Relaxed crystal structures

Sr3OsO6 (P21/c), relaxed in PBE:
{"group": "P2_1/n", "cell": {"a": 5.858, "b": 6.087, "c": 8.4, "beta": 90.47}, "sites": [["Sr", "4e", 0.9844, 0.0521, 0.2471], ["Sr", "2c", 0, 0.5, 0], ["Os", "2b", 0.5, 0, 0], ["O", "4e", 0.0996, 0.4583, 0.2822], ["O", "4e", 0.6687, 0.263, 0.0619], ["O", "4e", 0.2328, 0.1779, 0.9525]]}

LaFeO4 (I41/amd), relaxed in PBE:
{"group": "I4_1/amd", "origin": 2, "cell": {"a": 7.46, "c": 6.596}, "sites": [["La", "4a", 0, 0.75, 0.125], ["Fe", "4b", 0, 0.25, 0.375], ["O", "16h", 0, 0.4196, 0.1987]]}

NaLa2OsO6 (P21/c), relaxed in PBE:
{"group": "P2_1/n", "cell": {"a": 5.653, "b": 6.018, "c": 8.124, "beta": 89.36}, "sites": [["La", "4e", 0.9816, 0.0658, 0.2466], ["Na", "2c", 0, 0.5, 0], ["Os", "2b", 0.5, 0, 0], ["O", "4e", 0.1146, 0.4509, 0.2712], ["O", "4e", 0.6659, 0.2772, 0.0676], ["O", "4e", 0.212, 0.174, 0.9496]]}

La3Fe2O10 (C2/m), relaxed in PBE:
{"group": "C2/m", "cell": {"a": 7.718, "b": 7.769, "c": 7.198, "beta": 114.9}, "sites": [["La", "2a", 0, 0, 0], ["La", "4h", 0, 0.2486, 0.5], ["Fe", "4i", 0.3536, 0, 0.801], ["O", "4i", 0.0943, 0, 0.7215], ["O", "4i", 0.3281, 0, 0.5362], ["O", "4i", 0.38, 0, 0.0708], ["O", "8j", 0.1518, 0.2614, 0.2257]]}

LaFeO4 (Cmc21), relaxed in PBE:
{"group": "Cmc2_1", "cell": {"a": 3.835, "b": 13.487, "c": 5.598}, "sites": [["La", "4a", 0, 0.1437, 0.155], ["Fe", "4a", 0, 0.4109, 0.2023], ["O", "4a", 0, 0.3021, 0.3973], ["O", "4a", 0, 0.3393, 0.9496], ["O", "4a", 0, 0.4703, 0.5493], ["O", "4a", 0.5, 0.4288, 0.2413]]}

LaCoO3 (R-3c), relaxed in PBE:
{"group": "R-3c", "cell": {"a": 5.485, "c": 12.99}, "sites": [["La", "6a", 0, 0, 0.25], ["Co", "6b", 0, 0, 0], ["O", "18e", 0.4365, 0, 0.25]]}
